Relaxed structures: Ba(110) on KBr(110) (rock salt structure)

The metal film is strained to fit the substrate, and the learned potential PET-MAD placed it. DFT then relaxed the substrate's upper half and the film's two nearest planes, with the rest of the film rigid.

The substrate's slab alone (16 Br and 16 K atoms), relaxed in r2SCAN+rVV10:
32
Lattice="4.6221 6.5366 0 -13.8663 6.5366 0 0 0 32.1225" pbc="T T F"
Br -4.617 3.266 5.5
Br 0.005 3.266 5.5
K -9.247 6.532 5.529
K -4.625 6.532 5.529
K -0.003 6.532 5.529
K 4.619 6.532 5.529
Br -9.24 9.803 5.5
Br -4.617 9.803 5.5
K -6.933 3.268 7.754
K -2.311 3.268 7.754
K 2.311 3.268 7.754
Br -11.555 6.537 7.754
Br -6.933 6.537 7.754
Br -2.311 6.537 7.754
Br 2.311 6.537 7.754
K -6.933 9.805 7.754
Br -4.621 3.275 10.116
Br 0 3.275 10.117
K -13.858 6.545 10.138
K -9.252 6.541 10.141
Br -9.244 9.812 10.117
Br -4.62 9.812 10.117
K -4.624 6.542 10.154
K -0.001 6.544 10.156
K -6.929 3.276 12.315
K -2.312 3.278 12.316
K 2.313 3.276 12.314
K -6.932 9.817 12.314
Br -11.557 6.546 12.391
Br -6.943 6.542 12.378
Br -2.316 6.545 12.382
Br 2.308 6.548 12.386

The strained film alone (28 Ba atoms), relaxed in r2SCAN+rVV10:
28
Lattice="4.6221 6.5366 0 -13.8663 6.5366 0 0 0 32.1225" pbc="T T F"
Ba -4.25 5.705 15.801
Ba -11.511 6.606 15.828
Ba -0.284 7.508 15.801
Ba 3.028 4.781 15.89
Ba -7.562 8.435 15.898
Ba -0.938 2.873 16.019
Ba -3.596 10.342 16.021
Ba -4.579 3.341 19.38
Ba -0.607 5.245 19.435
Ba -3.931 7.974 19.436
Ba -11.194 8.934 19.414
Ba -7.207 10.824 19.416
Ba -7.878 6.155 19.461
Ba 3.341 7.064 19.458
Ba -0.945 2.878 23.069
Ba 3.017 4.746 23.069
Ba -4.247 5.68 23.069
Ba -11.51 6.613 23.069
Ba -0.285 7.547 23.069
Ba -7.548 8.481 23.069
Ba -3.586 10.349 23.069
Ba -4.577 3.345 26.611
Ba -0.615 5.213 26.611
Ba -7.878 6.146 26.611
Ba 3.347 7.08 26.611
Ba -3.917 8.014 26.611
Ba -11.18 8.948 26.611
Ba -7.218 10.816 26.611

The substrate's slab alone (16 Br and 16 K atoms), relaxed in r2SCAN+rVV10:
32
Lattice="4.6221 6.5366 0 -13.8663 6.5366 0 0 0 32.1225" pbc="T T F"
Br -4.617 3.266 5.5
Br 0.005 3.266 5.5
K -9.247 6.532 5.529
K -4.625 6.532 5.529
K -0.003 6.532 5.529
K 4.619 6.532 5.529
Br -9.24 9.803 5.5
Br -4.617 9.803 5.5
K -6.933 3.268 7.754
K -2.311 3.268 7.754
K 2.311 3.268 7.754
Br -11.555 6.537 7.754
Br -6.933 6.537 7.754
Br -2.311 6.537 7.754
Br 2.311 6.537 7.754
K -6.933 9.805 7.754
K 0 0 10.065
Br -4.622 3.268 10.065
Br 0 3.268 10.065
K -9.244 6.537 10.065
K -4.622 6.537 10.065
K 0 6.537 10.065
Br -9.244 9.805 10.065
Br -4.622 9.805 10.065
K -2.313 3.263 12.29
Br -11.557 6.531 12.312
Br -6.935 6.531 12.312
Br -2.313 6.531 12.312
Br 2.309 6.531 12.312
K -11.557 9.8 12.29
K -6.935 9.8 12.29
K -2.313 9.8 12.29

The strained film alone (28 Ba atoms), relaxed in r2SCAN+rVV10:
28
Lattice="4.6221 6.5366 0 -13.8663 6.5366 0 0 0 32.1225" pbc="T T F"
Ba -1.109 3.59 14.37
Ba -8.372 4.523 14.37
Ba 2.853 5.457 14.37
Ba -4.41 6.391 14.37
Ba -11.674 7.325 14.37
Ba -0.449 8.258 14.37
Ba -7.712 9.192 14.37
Ba -1.469 1.245 17.945
Ba -4.771 4.047 17.945
Ba -0.809 5.914 17.945
Ba -8.072 6.848 17.945
Ba -4.11 8.716 17.945
Ba -11.374 9.65 17.945
Ba -7.412 11.517 17.945
Ba -1.127 3.593 21.55
Ba -8.39 4.526 21.55
Ba 2.835 5.46 21.55
Ba -4.428 6.394 21.55
Ba -11.692 7.328 21.55
Ba -0.467 8.262 21.55
Ba -7.73 9.195 21.55
Ba -1.457 1.258 25.092
Ba -4.759 4.059 25.092
Ba -0.797 5.927 25.092
Ba -8.06 6.861 25.092
Ba -4.098 8.729 25.092
Ba -11.362 9.662 25.092
Ba -7.4 11.53 25.092
